Relaxed structures: Pnma BeAl2O4(100) on Cmce Bi2TeO6(110)

2 cells of BeAl2O4(100) on 1 of Bi2TeO6(110), with [010] along [001]; the film is strained by −1.6% and −1.8% in the plane and +1.0% along its normal. The learned potential PET-MAD placed the film on the substrate, for up to three pairs of terminations. DFT then relaxed up to 6 Å on each side of the interface, with the rest of the substrate held and the rest of the film rigid, and the same atoms of each slab alone.

The interface (32 Al, 16 Be, 16 Bi, 112 O and 8 Te atoms), relaxed in r2SCAN+rVV10:
184
Lattice="5.3732 0 0 0 8.6704 0 0 0 53.76" pbc="T T F"
O 2.069 2.258 7.158
Bi 0.202 5.498 8.154
O 2.377 4.639 8.501
O 1.411 7.132 8.635
O 4.197 7.064 8.727
Te 2.682 2.768 8.776
O 4.456 3.376 9.395
Bi 5.365 0.052 9.488
O 3.104 1.069 9.483
Bi 2.726 6.433 10.244
O 1.537 2.81 10.329
O 0.316 5.338 10.441
Te 5.364 3.627 11.202
O 1.328 8.023 11.193
O 4.079 8.047 11.213
O 4.959 1.91 11.786
Bi 2.761 0.972 12.012
O 3.84 4.432 12.121
O 1.137 3.815 12.73
Bi 0.07 7.273 12.909
O 2.293 6.258 13.201
O 1.343 0.172 13.77
O 4.03 0.208 13.758
Te 2.687 4.525 13.764
O 3.08 2.793 14.328
Bi 5.321 1.828 14.641
O 4.03 5.36 14.902
O 1.343 4.52 15.176
Bi 2.635 8.051 15.437
O 0.393 7.087 15.751
O 1.343 1.001 16.32
O 4.03 1.037 16.308
Te 0 5.354 16.314
O 4.98 3.622 16.877
Bi 2.739 2.657 17.191
O 4.03 6.189 17.452
O 1.343 5.349 17.725
Bi 0.052 0.21 17.987
O 2.293 7.916 18.3
O 1.343 1.83 18.869
O 4.03 1.866 18.858
Te 2.687 6.183 18.863
O 3.08 4.451 19.427
Bi 5.321 3.486 19.74
O 4.03 7.018 20.002
O 1.343 6.178 20.275
Bi 2.635 1.039 20.536
O 0.393 0.074 20.85
O 1.343 2.659 21.419
O 4.03 2.695 21.407
Te 0 7.012 21.413
O 4.98 5.28 21.976
O 3.788 7.758 22.329
Bi 2.79 4.295 22.387
Bi 0.098 1.901 23.086
O 1.069 7.124 23.072
O 2.284 0.875 23.451
Te 2.704 7.782 23.884
O 1.397 3.462 24.025
O 4.017 3.479 24.144
O 3.071 6.064 24.457
O 4.301 8.587 24.707
Bi 5.343 4.976 25.215
O 0.493 1.687 25.605
Bi 2.58 2.615 25.735
O 1.865 8.027 25.715
Te 0.1 8.62 26.139
O 1.49 4.194 26.614
O 5.085 6.915 26.79
O 4.254 4.355 27.185
O 4.79 0.619 27.7
Bi 2.593 5.865 27.661
Al 4.903 3.602 28.741
Al 4.986 8.042 28.946
O 0.935 2.727 29.2
O 3.557 2.682 29.247
O 1.033 7.082 29.213
O 3.599 7.075 29.291
Be 2.253 3.375 29.746
O 2.305 4.97 29.771
O 2.259 0.613 30.05
Be 2.277 7.812 29.954
O 4.963 4.844 30.085
O 4.959 0.473 30.271
Al 0.947 1.608 30.747
Al 0.951 5.898 30.744
Al 3.574 1.596 30.763
Al 3.615 5.893 30.804
O 2.256 2.748 31.381
O 2.276 6.99 31.409
O 4.953 2.512 31.644
O 4.973 6.846 31.624
Be 4.971 4.029 31.673
Be 4.963 8.397 31.749
O 0.862 4.807 32.297
O 3.704 4.8 32.313
O 0.852 0.48 32.382
O 3.692 0.477 32.379
Al 2.273 3.744 32.933
Al 2.272 8.115 32.949
Al 4.966 1.599 33.357
Al 4.973 5.943 33.358
O 1.013 2.646 33.969
O 3.543 2.642 33.969
O 1.013 6.981 33.969
O 3.543 6.977 33.969
Be 2.285 1.88 34.642
Be 2.285 6.216 34.642
O 2.281 0.344 34.664
O 2.281 4.679 34.664
O 4.969 0.551 34.893
O 4.969 4.886 34.893
Al 0.936 3.753 35.521
Al 3.624 3.753 35.521
Al 0.936 8.088 35.521
Al 3.624 8.088 35.521
O 2.276 2.622 36.148
O 2.276 6.957 36.148
Be 4.958 1.291 36.398
O 4.964 2.827 36.377
Be 4.958 5.626 36.398
O 4.964 7.162 36.377
O 0.857 0.525 37.072
O 3.701 0.529 37.072
O 0.857 4.86 37.072
O 3.701 4.865 37.072
Al 2.279 1.573 37.682
Al 2.279 5.908 37.682
Al 4.965 3.74 38.095
Al 4.965 8.075 38.095
O 1.016 2.698 38.704
O 3.545 2.693 38.705
O 1.016 7.034 38.704
O 3.545 7.028 38.705
O 2.277 0.66 39.4
Be 2.273 3.459 39.379
O 2.277 4.995 39.4
Be 2.273 7.794 39.379
O 4.962 0.454 39.629
O 4.962 4.789 39.629
Al 0.936 1.585 40.256
Al 3.623 1.587 40.257
Al 0.936 5.921 40.256
Al 3.623 5.922 40.257
O 2.282 2.718 40.885
O 2.282 7.053 40.885
O 4.968 2.512 41.113
Be 4.972 4.049 41.135
O 4.968 6.848 41.113
Be 4.972 8.384 41.135
O 0.857 0.475 41.807
O 3.7 0.479 41.809
O 0.857 4.81 41.807
O 3.7 4.815 41.809
Al 2.281 3.771 42.409
Al 2.281 8.106 42.409
Al 4.965 1.59 42.842
Al 4.965 5.925 42.842
O 1.028 2.645 43.404
O 3.533 2.647 43.405
O 1.028 6.98 43.404
O 3.533 6.982 43.405
Be 2.28 1.875 43.987
Be 2.28 6.21 43.987
O 2.28 0.356 44.191
O 2.28 4.691 44.191
O 4.966 0.516 44.357
O 4.966 4.851 44.357
Al 0.874 3.718 45.001
Al 3.685 3.719 45.002
Al 0.874 8.053 45.001
Al 3.685 8.054 45.002
O 2.28 2.694 45.605
O 2.28 7.029 45.605
O 4.966 2.725 45.737
O 4.966 7.06 45.737
Be 4.964 1.243 46.02
Be 4.964 5.578 46.02
O 0.852 0.49 46.598
O 3.703 0.49 46.597
Al 2.277 1.334 46.606
O 0.852 4.825 46.598
O 3.703 4.825 46.597
Al 2.277 5.669 46.606

The strained slab of Pnma BeAl2O4(100) alone (32 Al, 16 Be and 64 O atoms), relaxed in r2SCAN+rVV10:
112
Lattice="5.3732 0 0 0 8.6704 0 0 0 30.72" pbc="T T F"
O 1.017 2.657 6.649
O 3.545 2.656 6.649
Al 4.968 3.502 6.636
O 1.017 6.992 6.649
O 3.546 6.992 6.649
Al 4.968 7.837 6.636
Be 2.281 3.409 7.217
Be 2.281 7.745 7.217
O 2.281 0.554 7.506
O 2.281 4.889 7.506
O 4.968 0.522 7.644
O 4.968 4.857 7.644
Al 1 1.548 8.239
Al 3.562 1.548 8.24
Al 1 5.883 8.239
Al 3.562 5.883 8.24
O 2.281 2.678 8.887
O 2.281 7.013 8.887
O 4.968 2.522 9.054
O 4.968 6.857 9.054
Be 4.968 4.042 9.256
Be 4.968 8.377 9.256
O 0.848 0.476 9.84
O 3.715 0.475 9.841
O 0.848 4.812 9.84
O 3.715 4.81 9.84
Al 2.28 3.754 10.402
Al 2.28 8.089 10.402
Al 4.969 1.601 10.839
Al 4.969 5.936 10.839
O 1.015 2.644 11.442
O 3.545 2.64 11.443
O 1.015 6.979 11.442
O 3.545 6.975 11.443
O 2.283 0.342 12.138
Be 2.287 1.878 12.115
O 2.283 4.677 12.138
Be 2.287 6.213 12.115
O 4.971 0.549 12.366
O 4.971 4.884 12.366
Al 0.938 3.751 12.994
Al 3.626 3.751 12.994
Al 0.938 8.086 12.994
Al 3.626 8.086 12.994
O 2.278 2.62 13.621
O 2.278 6.955 13.621
O 4.966 2.825 13.85
O 4.966 7.16 13.85
Be 4.96 1.288 13.871
Be 4.96 5.624 13.871
O 0.859 0.523 14.545
O 3.703 0.527 14.545
O 0.859 4.858 14.545
O 3.703 4.863 14.545
Al 2.281 1.57 15.155
Al 2.281 5.906 15.155
Al 4.967 3.738 15.568
Al 4.967 8.073 15.568
O 1.018 2.696 16.177
O 3.547 2.691 16.178
O 1.018 7.031 16.177
O 3.547 7.026 16.178
O 2.279 0.658 16.873
Be 2.275 3.457 16.852
O 2.279 4.993 16.873
Be 2.275 7.792 16.852
O 4.964 0.452 17.102
O 4.964 4.787 17.102
Al 0.938 1.583 17.729
Al 3.625 1.585 17.73
Al 0.938 5.919 17.729
Al 3.625 5.92 17.73
O 2.284 2.716 18.358
O 2.284 7.051 18.358
O 4.97 2.51 18.586
Be 4.974 4.046 18.608
O 4.97 6.846 18.586
Be 4.974 8.382 18.608
O 0.859 0.473 19.281
O 3.702 0.477 19.282
O 0.859 4.808 19.281
O 3.702 4.813 19.282
Al 2.283 3.769 19.882
Al 2.283 8.104 19.882
Al 4.968 1.588 20.316
Al 4.968 5.923 20.316
O 1.03 2.643 20.877
O 3.535 2.645 20.878
O 1.03 6.978 20.877
O 3.535 6.98 20.878
Be 2.282 1.873 21.46
Be 2.282 6.208 21.46
O 2.281 0.354 21.664
O 2.281 4.689 21.664
O 4.968 0.514 21.83
O 4.968 4.849 21.83
Al 0.876 3.716 22.474
Al 3.687 3.717 22.475
Al 0.876 8.051 22.474
Al 3.687 8.052 22.475
O 2.282 2.692 23.078
O 2.282 7.027 23.078
O 4.968 2.723 23.21
O 4.968 7.058 23.21
Be 4.966 1.241 23.493
Be 4.966 5.576 23.493
O 0.854 0.488 24.071
O 3.705 0.488 24.07
Al 2.28 1.332 24.079
O 0.854 4.823 24.071
O 3.705 4.823 24.07
Al 2.28 5.667 24.079

The interface (32 Al, 16 Be, 16 Bi, 112 O and 8 Te atoms), relaxed in r2SCAN+rVV10:
184
Lattice="5.3732 0 0 0 8.6704 0 0 0 53.76" pbc="T T F"
O 3.793 2.498 7.296
O 2.167 4.553 8.143
Bi 0.046 5.441 8.107
O 1.271 7.09 8.541
O 4.05 7.051 8.648
Te 2.697 2.815 8.71
Bi 5.258 0.024 9.392
O 2.835 1.089 9.457
O 0.895 2.756 9.663
O 3.68 3.693 10.086
Bi 2.614 6.435 10.178
O 0.282 5.318 10.33
O 1.255 8.027 11.105
O 3.987 8.032 11.142
Te 5.331 3.627 11.163
O 4.993 1.924 11.842
Bi 2.712 0.974 11.967
O 1.556 3.71 12.285
O 4.268 4.586 12.453
Bi 0.028 7.266 12.842
O 2.293 6.258 13.136
O 1.343 0.172 13.705
O 4.03 0.208 13.694
Te 2.687 4.525 13.699
O 3.08 2.793 14.263
Bi 5.321 1.828 14.576
O 4.03 5.36 14.838
O 1.343 4.52 15.111
Bi 2.635 8.051 15.372
O 0.393 7.087 15.686
O 4.03 1.037 16.243
Te 0 5.354 16.249
O 1.343 1.001 16.255
O 4.98 3.622 16.812
Bi 2.739 2.657 17.126
O 4.03 6.189 17.387
O 1.343 5.349 17.66
Bi 0.052 0.21 17.922
O 2.293 7.916 18.235
O 1.343 1.83 18.805
O 4.03 1.866 18.793
Te 2.687 6.183 18.799
O 3.08 4.451 19.362
Bi 5.321 3.486 19.676
O 4.03 7.018 19.937
O 1.343 6.178 20.21
Bi 2.635 1.039 20.471
O 0.393 0.074 20.785
O 4.03 2.695 21.342
Te 0 7.012 21.348
O 1.343 2.659 21.354
O 4.98 5.28 21.912
Bi 2.768 4.263 22.392
O 1.607 6.889 22.502
O 4.314 7.883 22.762
Bi 0.068 1.868 23
O 2.278 0.783 23.248
Te 2.671 7.726 23.803
O 3.956 3.393 24.124
O 1.348 3.454 24.098
O 3.147 6.05 24.447
O 1.079 7.531 24.959
Bi 5.218 4.877 25.198
O 0.304 1.511 25.365
O 3.491 8.618 25.406
Bi 2.472 2.61 25.873
Te 5.275 8.508 26.027
O 1.131 4.01 26.947
O 4.013 4.095 26.944
O 4.939 6.875 26.916
Bi 2.606 5.757 27.627
O 0.346 0.451 27.678
Al 5.253 3.384 28.489
Al 5.253 7.752 28.756
O 3.89 2.436 29.046
O 1.23 2.48 29.112
O 1.273 6.797 29.159
O 3.819 6.83 29.177
Be 2.57 3.113 29.596
O 2.57 4.715 29.642
O 2.55 0.355 29.899
O 5.234 4.592 29.906
Be 2.538 7.557 29.895
O 5.232 0.18 30.116
Al 1.232 1.343 30.593
Al 3.876 1.332 30.593
Al 1.216 5.611 30.647
Al 3.889 5.621 30.663
O 2.568 2.477 31.229
O 2.546 6.713 31.304
O 5.24 2.232 31.498
Be 5.241 3.744 31.517
O 5.241 6.566 31.501
Be 5.238 8.122 31.598
O 1.134 0.204 32.233
O 3.973 0.201 32.238
O 1.133 4.515 32.156
O 3.982 4.52 32.165
Al 2.557 3.457 32.79
Al 2.552 7.846 32.818
Al 5.243 1.317 33.212
Al 5.245 5.665 33.225
O 1.29 2.366 33.831
O 3.82 2.362 33.831
O 1.29 6.701 33.831
O 3.82 6.697 33.831
O 2.558 0.064 34.526
Be 2.562 1.601 34.504
O 2.558 4.399 34.526
Be 2.562 5.936 34.504
O 5.246 0.271 34.755
O 5.246 4.606 34.755
Al 1.213 3.473 35.383
Al 3.901 3.473 35.383
Al 1.213 7.809 35.383
Al 3.901 7.809 35.383
O 2.553 2.342 36.01
O 2.553 6.677 36.01
O 5.241 2.547 36.239
O 5.241 6.882 36.239
Be 5.235 1.011 36.26
Be 5.235 5.346 36.26
O 1.134 0.245 36.934
O 3.978 0.25 36.934
O 1.134 4.58 36.934
O 3.978 4.585 36.934
Al 2.556 1.293 37.544
Al 2.556 5.628 37.544
Al 5.242 3.46 37.957
Al 5.242 7.795 37.957
O 1.293 2.418 38.566
O 3.822 2.413 38.567
O 3.822 6.748 38.567
O 1.293 6.754 38.566
Be 2.55 3.179 39.241
Be 2.55 7.514 39.241
O 2.554 0.38 39.261
O 2.554 4.715 39.261
O 5.239 0.174 39.491
O 5.239 4.509 39.491
Al 1.213 1.306 40.118
Al 3.9 1.307 40.119
Al 1.213 5.641 40.118
Al 3.9 5.642 40.119
O 2.559 2.438 40.746
O 2.559 6.774 40.746
O 5.245 2.233 40.975
Be 5.249 3.769 40.997
O 5.245 6.568 40.975
Be 5.249 8.104 40.997
O 1.134 0.195 41.669
O 3.977 0.2 41.67
O 1.134 4.53 41.669
O 3.977 4.535 41.67
Al 2.558 3.491 42.271
Al 2.558 7.826 42.271
Al 5.242 1.31 42.704
Al 5.242 5.645 42.704
O 1.305 2.365 43.266
O 3.81 2.367 43.267
O 1.305 6.701 43.266
O 3.81 6.702 43.267
Be 2.557 1.595 43.849
Be 2.557 5.931 43.849
O 2.556 0.076 44.053
O 2.556 4.412 44.053
O 5.243 0.236 44.219
O 5.243 4.571 44.219
Al 1.151 3.438 44.863
Al 3.962 3.439 44.864
Al 1.151 7.774 44.863
Al 3.962 7.774 44.864
O 2.557 2.414 45.467
O 2.557 6.749 45.467
O 5.243 2.445 45.599
O 5.243 6.78 45.599
Be 5.241 0.963 45.882
Be 5.241 5.298 45.882
O 1.129 0.21 46.46
O 3.98 0.21 46.459
Al 2.554 1.054 46.468
O 1.129 4.545 46.46
O 3.98 4.545 46.459
Al 2.554 5.389 46.468
